Relaxed point defects in BiNbO4 (Pnna)

Each is one defect in a periodic cell, named by the atoms that it adds and removes. Nearby atoms may have rearranged, and its site needn't be the most stable one. Unless it was free, the lattice is the bulk crystal's, which may come from another functional.

K in place of one Bi atom (Bi15KNb16O64, charge -2), loosely relaxed in r2SCAN:
96
Lattice="11.4203 0 0 5.7101 0 -10.0313 0 11.728 0" pbc="T T T"
O 7.75 3.636 -9.956
O 13.485 3.627 -10.002
O 14.984 8.035 -10.007
O 6.483 8.088 -9.999
O 9.345 8.07 -10.012
O 9.125 1.255 -9.702
O 16.548 10.465 -9.707
O 14.733 1.14 -9.593
O 10.941 10.58 -9.598
Bi 12.829 11.722 -8.926
Nb 9.45 2.913 -8.824
Nb 15.147 2.921 -8.779
Nb 10.544 8.795 -8.773
Nb 16.241 8.807 -8.82
Bi 7.153 5.87 -8.677
Bi 12.863 5.869 -8.661
K 7.122 0.011 -8.46
O 9.075 4.77 -8.005
O 5.227 6.965 -7.996
O 14.726 4.698 -7.939
O 11.004 7.045 -7.918
O 12.234 9.506 -7.559
O 10.665 2.224 -7.532
O 13.503 2.242 -7.52
O 4.948 2.262 -7.516
O 6.43 9.375 -7.474
O 9.37 9.473 -7.464
O 15.068 9.512 -7.488
O 7.874 2.35 -7.444
O 6.189 4.712 -7.12
O 11.9 4.711 -7.131
O 8.108 7.018 -7.109
O 13.816 7.02 -7.122
Bi 10.005 5.841 -6.428
Bi 4.296 5.875 -6.429
Nb 12.273 2.933 -6.275
Nb 6.578 2.951 -6.268
Nb 7.702 8.78 -6.273
Nb 13.424 8.796 -6.283
Bi 9.996 0.009 -6.137
Bi 4.247 11.713 -6.138
O 6.158 1.151 -5.456
O 8.096 10.587 -5.451
O 11.866 1.161 -5.415
O 13.811 10.57 -5.402
O 4.855 3.629 -5.065
O 10.546 3.635 -5.143
O 3.694 8.095 -5.101
O 13.425 3.618 -4.954
O 9.385 8.097 -5.018
O 12.234 8.13 -4.99
O 7.688 3.675 -4.92
O 6.566 8.067 -4.942
O 3.303 1.144 -4.594
O 8.991 1.173 -4.64
O 5.257 10.564 -4.635
O 10.938 10.595 -4.583
Bi 7.124 0.007 -3.917
Bi 12.831 0.004 -3.865
Nb 9.41 2.951 -3.788
Nb 4.868 8.771 -3.787
Nb 3.709 2.926 -3.749
Nb 10.568 8.794 -3.743
Bi 7.153 5.866 -3.642
Bi 12.865 5.861 -3.559
O 3.317 4.692 -2.884
O 9.054 4.731 -2.94
O 5.249 6.997 -2.941
O 10.986 7.039 -2.884
O 10.659 2.311 -2.588
O 6.515 9.49 -2.558
O 12.228 9.52 -2.556
O 2.084 2.217 -2.524
O 4.94 2.246 -2.51
O 7.793 2.25 -2.534
O 3.663 9.406 -2.529
O 9.375 9.466 -2.452
O 6.189 4.708 -2.109
O 11.882 4.708 -2.06
O 8.105 7.017 -2.094
O 2.418 7.017 -2.05
Bi 10.02 5.836 -1.375
Bi 4.29 5.882 -1.374
Nb 6.58 2.934 -1.253
Nb 7.693 8.787 -1.257
Nb 0.869 2.852 -1.21
Nb 1.983 8.865 -1.216
Bi 10.016 0.015 -1.117
Bi 4.225 11.697 -1.116
O 0.368 1.188 -0.508
O 2.472 10.525 -0.487
O 6.197 1.157 -0.438
O 8.063 10.562 -0.418
O 10.591 3.636 -0.047
O 4.953 3.677 -0.039
O 6.459 8.099 -0.007

K in place of one Bi atom (Bi15KNb16O64), loosely relaxed in r2SCAN:
96
Lattice="11.4203 0 0 5.7101 0 -10.0313 0 11.728 0" pbc="T T T"
O 7.818 3.671 -10.018
O 16.388 3.697 -9.989
O 16.985 10.32 -9.95
O 9.114 1.228 -9.64
O 14.807 1.157 -9.605
O 10.98 10.65 -9.593
Bi 12.92 11.664 -8.897
Nb 9.464 2.95 -8.798
Nb 16.294 8.664 -8.79
Nb 10.567 8.881 -8.781
Nb 15.199 2.943 -8.749
Bi 12.85 5.89 -8.653
Bi 7.145 5.785 -8.646
K 7.119 0.097 -8.253
O 9.1 4.793 -8.024
O 10.959 7.066 -7.987
O 14.723 4.694 -7.902
O 5.2 6.96 -7.927
O 15.131 9.614 -7.658
O 6.488 9.328 -7.556
O 12.274 9.537 -7.621
O 13.509 2.246 -7.541
O 4.952 2.267 -7.458
O 10.66 2.296 -7.485
O 7.861 2.451 -7.464
O 9.411 9.498 -7.452
O 13.88 7.071 -7.188
O 11.934 4.751 -7.078
O 8.089 7.01 -7.117
O 6.155 4.74 -7.022
Bi 4.255 5.832 -6.364
Bi 9.995 5.937 -6.433
Nb 12.302 2.941 -6.289
Nb 7.703 8.776 -6.257
Nb 13.427 8.794 -6.299
Nb 6.596 2.964 -6.209
Bi 10.025 0.028 -6.144
Bi 4.286 11.714 -6.123
O 8.096 10.607 -5.49
O 13.82 10.586 -5.48
O 6.209 1.154 -5.438
O 11.901 1.167 -5.42
O 9.381 8.06 -5.091
O 12.186 8.067 -5.149
O 3.681 8.189 -5.091
O 4.898 3.613 -4.983
O 13.489 3.607 -4.956
O 10.659 3.65 -5.001
O 7.75 3.676 -4.9
O 6.536 8.15 -4.918
O 3.319 1.127 -4.587
O 9.033 1.191 -4.628
O 5.239 10.598 -4.56
O 10.954 10.571 -4.622
Bi 7.18 0.001 -3.908
Bi 12.85 11.687 -3.901
Nb 9.433 2.976 -3.764
Nb 10.557 8.775 -3.778
Nb 3.699 2.889 -3.741
Nb 4.812 8.829 -3.708
Bi 12.81 5.738 -3.634
Bi 7.15 5.914 -3.643
O 10.936 6.961 -3.001
O 3.299 4.644 -2.868
O 8.99 4.707 -2.882
O 5.199 7.02 -2.939
O 12.271 9.335 -2.72
O 7.753 2.215 -2.553
O 2.055 2.174 -2.526
O 9.332 9.442 -2.549
O 3.552 9.497 -2.464
O 6.461 9.519 -2.489
O 4.899 2.174 -2.427
O 10.556 2.21 -2.443
O 11.824 4.624 -2.132
O 6.146 4.702 -2.143
O 2.342 6.9 -2.072
O 8.083 7.023 -2.076
Bi 4.303 5.795 -1.389
Bi 10.021 5.875 -1.383
Nb 6.635 2.979 -1.258
Nb 1.92 8.648 -1.29
Bi 10.104 0.176 -1.181
Nb 0.888 2.864 -1.194
Nb 7.699 8.81 -1.247
Bi 4.425 0.23 -1.123
O 0.4 1.223 -0.398
O 6.251 1.165 -0.429
O 8.198 10.548 -0.397
O 1.271 10.334 -0.271
O 0.68 7.8 -0.101
O 7.842 3.641 -0.004
O 4.979 3.669 -0.041
O 9.32 8.05 -0.025
O 6.466 8.118 -0.001
O 3.534 8.384 -0.035

K in place of one Bi atom (Bi15KNb16O64, charge +2), loosely relaxed in r2SCAN:
96
Lattice="11.4203 0 0 5.7101 0 -10.0313 0 11.728 0" pbc="T T T"
O 6.48 7.985 -9.973
O 14.989 7.983 -10.02
O 12.154 8.122 -9.953
O 9.136 8.624 -10.003
O 9.004 0.987 -9.922
O 14.815 1.063 -9.596
O 16.666 10.403 -9.576
O 10.992 10.636 -9.482
Bi 12.945 0.046 -8.819
Nb 15.175 2.841 -8.785
Nb 9.371 2.945 -8.831
Nb 16.199 8.723 -8.757
Bi 12.846 5.896 -8.658
Nb 10.527 8.847 -8.696
Bi 7.06 5.922 -8.608
K 7.181 11.568 -8.202
O 9.096 4.677 -8.02
O 14.722 4.66 -8.019
O 5.175 6.905 -7.954
O 10.839 6.987 -8.047
O 10.587 2.099 -7.698
O 13.42 2.208 -7.682
O 7.769 2.328 -7.664
O 14.992 9.402 -7.469
O 4.859 2.2 -7.435
O 6.387 9.231 -7.368
O 9.349 9.402 -7.351
O 12.122 9.437 -7.415
O 6.103 4.643 -7.161
O 11.837 4.658 -7.225
O 8.031 6.916 -6.959
O 13.702 6.951 -7.001
Bi 4.227 5.712 -6.414
Bi 10.003 5.785 -6.436
Nb 6.603 2.926 -6.3
Nb 12.298 2.933 -6.32
Nb 7.687 8.745 -6.162
Nb 13.407 8.789 -6.21
Bi 4.302 11.655 -6.117
Bi 10.06 11.705 -6.132
O 6.233 1.107 -5.517
O 11.912 1.157 -5.485
O 8.112 10.577 -5.452
O 13.826 10.563 -5.404
O 10.635 3.595 -5.152
O 13.552 3.667 -5.164
O 7.81 3.68 -5.093
O 4.963 3.598 -5.035
O 3.659 8.077 -4.972
O 9.383 8.049 -4.91
O 12.282 8.159 -4.792
O 3.325 1.169 -4.677
O 9.046 1.194 -4.679
O 6.589 8.189 -4.711
O 5.237 10.584 -4.502
O 10.97 10.594 -4.521
Bi 7.208 0.057 -3.942
Bi 12.876 0.058 -3.872
Nb 3.756 2.881 -3.785
Nb 9.445 2.96 -3.791
Bi 7.116 5.919 -3.677
Bi 12.824 5.881 -3.721
Nb 4.797 8.793 -3.689
Nb 10.553 8.828 -3.716
O 3.318 4.714 -3.005
O 9.057 4.796 -3.045
O 5.256 7.072 -2.798
O 11.05 7.148 -2.753
O 1.99 2.317 -2.727
O 7.745 2.318 -2.674
O 4.929 2.113 -2.531
O 10.642 2.26 -2.541
O 3.528 9.534 -2.438
O 9.324 9.53 -2.415
O 6.332 9.706 -2.267
O 12.175 9.74 -2.25
O 11.85 4.772 -2.164
O 6.151 4.695 -2.148
O 2.362 6.977 -2.137
O 8.077 7.066 -2.115
Nb 0.877 3.057 -1.378
Bi 4.325 5.676 -1.397
Bi 9.916 5.931 -1.403
Nb 6.619 2.934 -1.282
Nb 1.925 8.612 -1.31
Bi 4.734 11.562 -1.304
Nb 7.622 8.798 -1.208
Bi 10.021 11.444 -1.091
O 2.109 0.38 -0.684
O 0.898 1.083 -0.502
O 6.338 1.093 -0.474
O 8.162 10.495 -0.313
O 2.17 3.656 -0.159
O 4.918 3.553 -0.148
O 7.861 3.601 -0.09
O 10.757 3.377 -0.042

K in place of one Bi atom (Bi15KNb16O64, charge +4), loosely relaxed in r2SCAN:
96
Lattice="11.4203 0 0 5.7101 0 -10.0313 0 11.728 0" pbc="T T T"
O 6.475 7.976 -10.022
O 14.974 7.985 -10.013
O 12.123 8.076 -9.965
O 9.162 8.518 -9.993
O 16.646 10.401 -9.676
O 10.963 10.62 -9.561
O 14.794 1.018 -9.507
Bi 12.871 0.066 -8.796
Nb 16.212 8.78 -8.754
Nb 15.187 2.815 -8.744
Nb 9.443 3.114 -8.718
Nb 10.523 8.845 -8.703
Bi 12.859 5.875 -8.629
Bi 7.059 6.003 -8.594
K 7.024 11.721 -8.186
O 14.751 4.657 -8.023
O 9.155 4.796 -7.959
O 5.197 6.938 -7.964
O 10.902 7.044 -7.961
O 10.615 2.036 -7.727
O 13.452 2.224 -7.621
O 7.878 2.352 -7.554
O 15.012 9.435 -7.479
O 12.147 9.527 -7.481
O 4.912 2.21 -7.411
O 6.417 9.282 -7.443
O 9.348 9.443 -7.37
O 11.821 4.659 -7.205
O 6.128 4.673 -7.146
O 13.744 6.986 -7.028
O 8.036 6.97 -6.944
Bi 4.242 5.721 -6.419
Nb 6.633 2.969 -6.27
Nb 12.321 2.964 -6.282
Bi 10.032 5.929 -6.344
Bi 10.068 0.033 -6.171
Nb 7.713 8.834 -6.2
Nb 13.37 8.808 -6.245
Bi 4.306 11.684 -6.059
O 6.234 1.173 -5.464
O 11.885 1.183 -5.471
O 8.073 10.659 -5.513
O 13.812 10.574 -5.425
O 10.65 3.638 -5.118
O 13.557 3.722 -5.127
O 4.965 3.632 -5.009
O 7.795 3.764 -5.018
O 3.622 8.149 -4.931
O 9.346 8.107 -4.932
O 12.213 8.135 -4.897
O 3.267 1.225 -4.718
O 9.054 1.248 -4.703
O 6.536 8.329 -4.74
O 10.937 10.619 -4.526
O 5.175 10.699 -4.348
Bi 7.261 0.139 -3.931
Bi 12.852 0.053 -3.895
Nb 3.764 2.886 -3.77
Nb 9.47 2.981 -3.776
Bi 7.188 5.839 -3.673
Bi 12.832 5.864 -3.693
Nb 4.861 8.779 -3.733
Nb 10.549 8.846 -3.713
O 9.073 4.798 -2.991
O 3.314 4.688 -2.943
O 5.273 7.114 -2.792
O 11.018 7.101 -2.814
O 1.978 2.28 -2.726
O 7.755 2.312 -2.673
O 4.929 2.018 -2.556
O 10.669 2.292 -2.52
O 9.303 9.507 -2.407
O 12.181 9.641 -2.385
O 3.588 9.7 -2.333
O 6.149 4.667 -2.177
O 2.42 7.061 -2.206
O 6.323 9.752 -2.201
O 8.084 7.037 -2.075
O 11.992 4.796 -2.006
Bi 4.867 11.339 -1.491
Nb 0.889 3.028 -1.356
Bi 4.37 5.711 -1.411
Bi 9.935 5.982 -1.362
Nb 6.61 2.897 -1.276
Nb 1.935 8.634 -1.322
Nb 7.656 8.746 -1.146
Bi 9.885 11.471 -1.106
O 1.832 11.655 -0.812
O 0.811 0.859 -0.723
O 6.335 1.041 -0.529
O 3.031 0.384 -0.3
O 8.12 10.463 -0.248
O 2.231 3.306 -0.054
O 7.855 3.53 -0.075
O 4.942 3.578 -0.13
O 10.783 3.272 -0.024

K in place of one Bi atom (Bi15KNb16O64, charge +1, atomic moments summing to 0.9 μB), loosely relaxed in r2SCAN:
96
Lattice="11.4203 0 0 5.7101 0 -10.0313 0 11.728 0" pbc="T T T"
O 16.54 3.321 -9.985
O 6.489 8.01 -9.992
O 12.13 8.108 -9.995
O 16.624 10.415 -9.652
O 9.258 1.149 -9.589
O 14.834 1.058 -9.564
O 11.026 10.657 -9.482
Bi 12.943 0 -8.825
Nb 9.465 2.903 -8.799
Nb 16.209 8.75 -8.785
Nb 15.188 2.851 -8.746
Bi 12.817 5.885 -8.655
Nb 10.53 8.897 -8.727
Bi 7.063 5.856 -8.626
K 7.228 11.619 -8.346
O 9.019 4.746 -8.047
O 14.746 4.68 -8.026
O 10.852 7.022 -8.046
O 5.183 6.941 -7.945
O 13.432 2.238 -7.64
O 7.793 2.353 -7.589
O 14.974 9.444 -7.543
O 4.857 2.231 -7.359
O 10.607 2.297 -7.426
O 6.367 9.329 -7.412
O 12.149 9.447 -7.447
O 9.344 9.464 -7.399
O 6.132 4.68 -7.079
O 11.87 4.723 -7.124
O 8.041 7.005 -7.089
O 13.734 6.977 -7.065
Bi 9.944 5.84 -6.484
Bi 4.219 5.794 -6.419
Nb 6.63 2.935 -6.258
Nb 12.307 2.948 -6.286
Nb 7.662 8.775 -6.212
Nb 13.421 8.791 -6.228
Bi 10.047 0.021 -6.129
Bi 4.341 11.685 -6.132
O 6.243 1.118 -5.463
O 11.935 1.164 -5.456
O 8.112 10.585 -5.451
O 13.86 10.56 -5.438
O 13.598 3.664 -5.099
O 3.699 8.072 -5.074
O 10.738 3.648 -4.956
O 7.855 3.667 -5.04
O 9.374 8.064 -4.988
O 5.022 3.609 -4.915
O 6.568 8.094 -4.833
O 12.282 8.124 -4.846
O 3.375 1.149 -4.635
O 9.066 1.178 -4.615
O 5.268 10.558 -4.557
O 10.97 10.571 -4.58
Bi 7.189 0.01 -3.902
Bi 12.902 0.021 -3.889
Nb 3.742 2.903 -3.769
Nb 10.549 8.811 -3.761
Nb 9.466 2.958 -3.747
Bi 12.793 5.83 -3.718
Bi 7.101 5.885 -3.684
Nb 4.797 8.795 -3.719
O 3.278 4.684 -2.924
O 9.005 4.735 -2.947
O 5.209 7.015 -2.882
O 10.982 7.057 -2.851
O 1.956 2.25 -2.733
O 7.702 2.267 -2.651
O 3.497 9.495 -2.54
O 6.417 9.51 -2.453
O 9.33 9.495 -2.453
O 4.839 2.165 -2.378
O 10.587 2.23 -2.421
O 12.141 9.62 -2.377
O 6.137 4.694 -2.128
O 11.87 4.733 -2.121
O 2.325 6.955 -2.122
O 8.068 7.018 -2.116
Nb 0.888 3.02 -1.371
Bi 4.329 5.705 -1.389
Bi 9.901 5.935 -1.382
Nb 6.651 2.954 -1.257
Nb 1.924 8.616 -1.341
Nb 7.624 8.769 -1.236
Bi 4.512 0.152 -1.112
Bi 9.943 11.483 -1.131
O 1.8 11.722 -1.063
O 0.809 0.864 -0.715
O 6.33 1.153 -0.411
O 8.095 10.515 -0.377
O 2.188 3.534 -0.135
O 7.935 3.605 -0.098
O 5.021 3.662 -0.006
O 9.294 7.981 -0.026
O 3.447 8.682 -0.024

K in place of one Bi atom (Bi15KNb16O64, charge +3, atomic moments summing to 0.9 μB), loosely relaxed in r2SCAN:
96
Lattice="11.4203 0 0 5.7101 0 -10.0313 0 11.728 0" pbc="T T T"
O 8.945 0.94 -9.965
O 6.468 7.961 -9.978
O 12.146 8.102 -9.952
O 9.122 8.603 -10.007
O 14.816 1.047 -9.571
O 16.695 10.414 -9.578
O 10.974 10.61 -9.51
Bi 12.923 0.076 -8.811
Nb 15.172 2.835 -8.784
Nb 9.363 3.019 -8.779
Bi 12.836 5.863 -8.652
Nb 16.213 8.742 -8.749
Nb 10.503 8.841 -8.688
Bi 7.046 5.95 -8.597
K 7.187 11.552 -8.096
O 9.104 4.717 -7.982
O 14.712 4.658 -8.027
O 5.162 6.91 -7.959
O 10.834 6.998 -8.024
O 10.551 2.062 -7.693
O 13.402 2.223 -7.693
O 7.762 2.329 -7.662
O 14.975 9.397 -7.49
O 4.852 2.211 -7.424
O 9.316 9.405 -7.366
O 12.094 9.455 -7.414
O 6.368 9.223 -7.348
O 11.806 4.652 -7.22
O 6.099 4.659 -7.145
O 13.682 6.95 -7.01
O 8.024 6.925 -6.94
Bi 4.214 5.699 -6.413
Bi 10.002 5.84 -6.394
Nb 6.599 2.939 -6.292
Nb 12.298 2.943 -6.311
Nb 13.388 8.788 -6.236
Nb 7.687 8.753 -6.142
Bi 4.312 11.657 -6.095
Bi 10.09 11.727 -6.149
O 6.241 1.117 -5.509
O 11.917 1.154 -5.489
O 8.112 10.583 -5.462
O 13.836 10.547 -5.412
O 13.555 3.681 -5.175
O 10.648 3.597 -5.124
O 7.825 3.679 -5.087
O 4.971 3.603 -5.026
O 3.656 8.053 -4.99
O 9.394 8.061 -4.923
O 12.287 8.156 -4.793
O 3.312 1.176 -4.687
O 9.07 1.197 -4.678
O 6.6 8.206 -4.675
O 5.229 10.583 -4.468
O 10.979 10.596 -4.523
Bi 7.249 0.092 -3.95
Bi 12.886 0.05 -3.885
Nb 3.756 2.884 -3.776
Nb 9.45 2.97 -3.776
Bi 12.836 5.922 -3.753
Bi 7.117 5.884 -3.668
Nb 4.798 8.762 -3.725
Nb 10.556 8.842 -3.716
O 3.308 4.711 -3.005
O 9.069 4.798 -3.028
O 5.261 7.068 -2.799
O 11.05 7.156 -2.759
O 1.961 2.304 -2.714
O 7.741 2.318 -2.691
O 4.923 2.127 -2.54
O 10.649 2.264 -2.506
O 3.549 9.523 -2.432
O 9.31 9.536 -2.422
O 2.376 6.988 -2.169
O 6.324 9.741 -2.209
O 12.182 9.742 -2.241
O 6.149 4.687 -2.131
O 11.892 4.825 -2.138
O 8.076 7.058 -2.11
Nb 0.847 3.124 -1.408
Bi 4.327 5.672 -1.411
Bi 9.908 5.971 -1.387
Bi 4.874 11.352 -1.437
Nb 6.603 2.895 -1.28
Nb 1.918 8.597 -1.311
Nb 7.64 8.766 -1.171
Bi 9.983 11.42 -1.085
O 2.146 0.478 -0.689
O 6.373 1.043 -0.522
O 0.96 1.069 -0.4
O 8.169 10.475 -0.281
O 4.914 3.521 -0.128
O 2.174 3.589 -0.146
O 7.85 3.575 -0.097
O 10.759 3.381 -0.04
O 9.286 7.998 -0.005
